Relaxed structures: P21/m Ta2Se3(10-1) on P-6m2 WC(11-20)

3 cells of Ta2Se3(10-1) on 7 of WC(11-20), with [010] along [1-10-3]; the film is strained by +3.3% and −4.9% in the plane and +0.3% along its normal. The learned potential PET-MAD placed the film on the substrate, for up to three pairs of terminations. DFT then relaxed up to 6 Å on each side of the interface, with the rest of the substrate held and the rest of the film rigid, and the same atoms of each slab alone.

The interface (56 C, 36 Se, 24 Ta and 56 W atoms), relaxed in r2SCAN+rVV10:
172
Lattice="-8.4986 5.0315 0 -2.8329 -10.0629 0 0 0 35.84" pbc="T T F"
W -5.666 -7.64 7.023
W -2.833 -7.64 7.023
W -8.499 -2.609 7.023
W -5.666 -2.609 7.023
W -2.833 -2.609 7.023
W -8.499 2.423 7.023
W -5.666 2.423 7.023
C -4.248 -9.102 7.056
C -9.914 -4.07 7.056
C -7.081 -4.07 7.056
C -4.248 -4.07 7.056
C -1.416 -4.07 7.056
C -7.081 0.961 7.056
C -4.248 0.961 7.056
W -2.832 -10.057 8.32
W -8.498 -5.025 8.32
W -5.665 -5.025 8.32
W -2.832 -5.025 8.32
W -8.498 0.006 8.32
W -5.665 0.006 8.32
W -2.832 0.006 8.32
C -7.083 -6.698 8.351
C -4.25 -6.698 8.351
C -9.916 -1.667 8.351
C -7.083 -1.667 8.351
C -4.25 -1.667 8.351
C -1.417 -1.667 8.351
C -7.083 3.365 8.351
W -5.666 -7.537 9.821
W -2.833 -7.537 9.821
C -9.917 -4.196 9.821
C -7.084 -4.196 9.821
C -4.251 -4.196 9.821
C -1.418 -4.196 9.821
W -8.499 -2.506 9.821
W -5.666 -2.506 9.821
W -2.833 -2.506 9.821
C -7.084 0.836 9.821
C -4.251 0.836 9.821
C -1.418 0.836 9.821
W -8.499 2.526 9.821
W -5.666 2.526 9.821
C -7.084 -6.712 11.27
C -4.252 -6.712 11.27
W -8.498 -5.032 11.265
W -5.665 -5.032 11.265
W -2.832 -5.032 11.265
C -9.917 -1.681 11.27
C -7.084 -1.681 11.27
C -4.252 -1.681 11.27
C -1.419 -1.681 11.27
W -8.498 0 11.265
W -5.665 0 11.265
W -2.832 0 11.265
C -7.084 3.351 11.27
W -8.498 5.031 11.265
W -5.667 -7.552 12.722
W -2.834 -7.551 12.724
C -9.914 -4.195 12.718
C -7.085 -4.192 12.713
C -4.247 -4.192 12.715
C -1.418 -4.19 12.715
W -8.501 -2.519 12.721
W -5.666 -2.519 12.722
W -2.833 -2.518 12.726
C -7.08 0.84 12.715
C -4.249 0.839 12.717
C -1.414 0.837 12.717
W -8.498 2.513 12.728
W -5.666 2.512 12.728
C -7.084 -6.713 14.172
C -4.249 -6.711 14.166
W -8.5 -5.033 14.17
W -5.669 -5.033 14.161
W -2.834 -5.032 14.167
C -9.92 -1.677 14.164
C -7.083 -1.676 14.162
C -4.241 -1.677 14.169
C -1.416 -1.68 14.181
W -8.5 0.001 14.159
W -5.664 -0.005 14.17
W -2.832 0 14.168
W -0.003 -0.007 14.17
C -7.084 3.35 14.183
W -2.84 -7.557 15.643
W -5.672 -7.546 15.639
C -9.916 -4.185 15.646
C -7.087 -4.183 15.632
C -4.239 -4.194 15.645
W -8.501 -2.511 15.615
W -5.661 -2.509 15.637
W -2.829 -2.508 15.636
W -5.663 2.488 15.647
C -1.435 -4.192 15.656
C -7.075 0.825 15.652
C -4.241 0.823 15.662
C -1.412 0.823 15.66
W -8.493 2.523 15.665
C -7.106 -6.598 16.898
C -4.294 -6.568 16.864
C -9.944 -1.543 16.861
C -7.092 -1.545 16.859
C -4.241 -1.54 16.879
C -1.392 -1.536 16.911
C -7.048 3.471 16.935
W -8.514 -5.109 17.03
W -5.679 -5.097 16.988
W -8.51 -0.095 16.984
W -2.853 -5.111 17.071
W -5.66 -0.077 17.063
W -2.795 -0.073 17.058
W -8.469 4.981 17.051
Se -9.065 -3.375 19.284
Se -3.022 -3.373 19.284
Se -3.33 -6.616 19.487
Se -6.267 -4.982 19.485
Se -5.792 -1.456 19.47
Se -8.634 0.165 19.487
Se -5.543 1.766 19.594
Se -2.75 0.05 19.7
Se -8.49 3.389 19.791
Ta -3.15 -9.178 20.011
Ta -5.962 -7.51 20.129
Ta -8.92 -5.849 20.061
Ta -4.113 -4.739 21.146
Ta -6.989 -3.051 21.062
Ta -9.671 -1.487 21.101
Ta -1.354 -3.492 21.242
Ta -3.99 -1.895 21.233
Ta -6.916 -0.155 21.315
Ta -2.226 0.889 22.189
Ta -5.053 2.525 22.151
Ta -7.913 4.22 22.178
Se -2.622 -8.393 22.477
Se -5.486 -6.703 22.52
Se -8.316 -5.045 22.456
Se -2.337 -5.121 22.912
Se -5.209 -3.359 22.919
Se -7.991 -1.712 22.968
Se -1.896 -1.618 23.006
Se -4.704 0.038 22.998
Se -7.559 1.75 23.024
Se -2.097 1.007 25.306
Se -4.93 2.684 25.306
Se -7.763 4.362 25.306
Se -4.48 -5.68 25.412
Se -7.313 -4.003 25.412
Se -10.146 -2.326 25.412
Se -1.399 -4.059 25.672
Se -4.232 -2.382 25.672
Se -7.065 -0.705 25.672
Ta -1.794 -1.537 25.952
Ta -4.627 0.14 25.952
Ta -7.46 1.818 25.952
Ta -2.794 -8.886 27.084
Ta -5.627 -7.208 27.084
Ta -8.46 -5.531 27.084
Ta -2.723 -5.972 27.228
Ta -5.556 -4.295 27.228
Ta -8.389 -2.618 27.228
Ta -0.926 -3.241 28.005
Ta -3.759 -1.563 28.005
Ta -6.591 0.114 28.005
Se -1.357 -0.782 28.469
Se -4.19 0.895 28.469
Se -7.023 2.572 28.469
Se -3.371 -3.999 28.845
Se -6.204 -2.322 28.845
Se -9.037 -0.645 28.845
Se -3.876 -7.498 28.943
Se -6.709 -5.821 28.943
Se -9.542 -4.143 28.943

The strained slab of P21/m Ta2Se3(10-1) alone (36 Se and 24 Ta atoms), relaxed in r2SCAN+rVV10:
60
Lattice="-8.4986 5.0315 0 -2.8329 -10.0629 0 0 0 23.04" pbc="T T F"
Se -5.911 -1.69 6.617
Se -8.707 -0.025 6.628
Se -6.337 -5.189 6.743
Se -9.17 -3.513 6.738
Se -3.021 -3.353 6.696
Se -3.503 -6.865 6.762
Se -2.691 0.003 7.212
Se -5.516 1.68 7.216
Se -8.338 3.354 7.205
Ta -3.101 -9.265 7.68
Ta -5.926 -7.58 7.68
Ta -8.756 -5.905 7.678
Ta -4.141 -4.875 8.411
Ta -6.938 -3.21 8.394
Ta -9.736 -1.538 8.408
Ta -1.216 -3.694 8.536
Ta -4.223 -1.969 8.498
Ta -6.981 -0.3 8.542
Ta -2.249 0.74 9.712
Ta -5.085 2.419 9.716
Ta -7.911 4.085 9.712
Se -2.649 -8.485 10.03
Se -5.484 -6.804 10.034
Se -8.316 -5.128 10.031
Se -2.38 -5.196 10.216
Se -5.225 -3.521 10.242
Se -8.041 -1.86 10.249
Se -1.915 -1.792 10.357
Se -4.764 -0.131 10.362
Se -7.588 1.548 10.372
Se -2.122 0.834 12.684
Se -4.955 2.511 12.684
Se -7.788 4.189 12.684
Se -4.505 -5.853 12.79
Se -7.338 -4.176 12.79
Se -10.171 -2.499 12.79
Se -1.424 -4.232 13.05
Se -4.257 -2.555 13.05
Se -7.09 -0.878 13.05
Ta -1.819 -1.71 13.33
Ta -4.652 -0.033 13.33
Ta -7.485 1.645 13.33
Ta -2.819 -9.059 14.462
Ta -5.652 -7.381 14.462
Ta -8.485 -5.704 14.462
Ta -2.748 -6.145 14.606
Ta -5.581 -4.468 14.606
Ta -8.414 -2.791 14.606
Ta -3.784 -1.736 15.383
Ta -6.616 -0.059 15.383
Ta -9.449 1.618 15.383
Se -1.382 -0.955 15.847
Se -4.215 0.722 15.847
Se -7.048 2.399 15.847
Se -3.396 -4.172 16.223
Se -6.229 -2.495 16.223
Se -9.062 -0.818 16.223
Se -3.901 -7.671 16.321
Se -6.734 -5.993 16.321
Se -9.567 -4.316 16.321
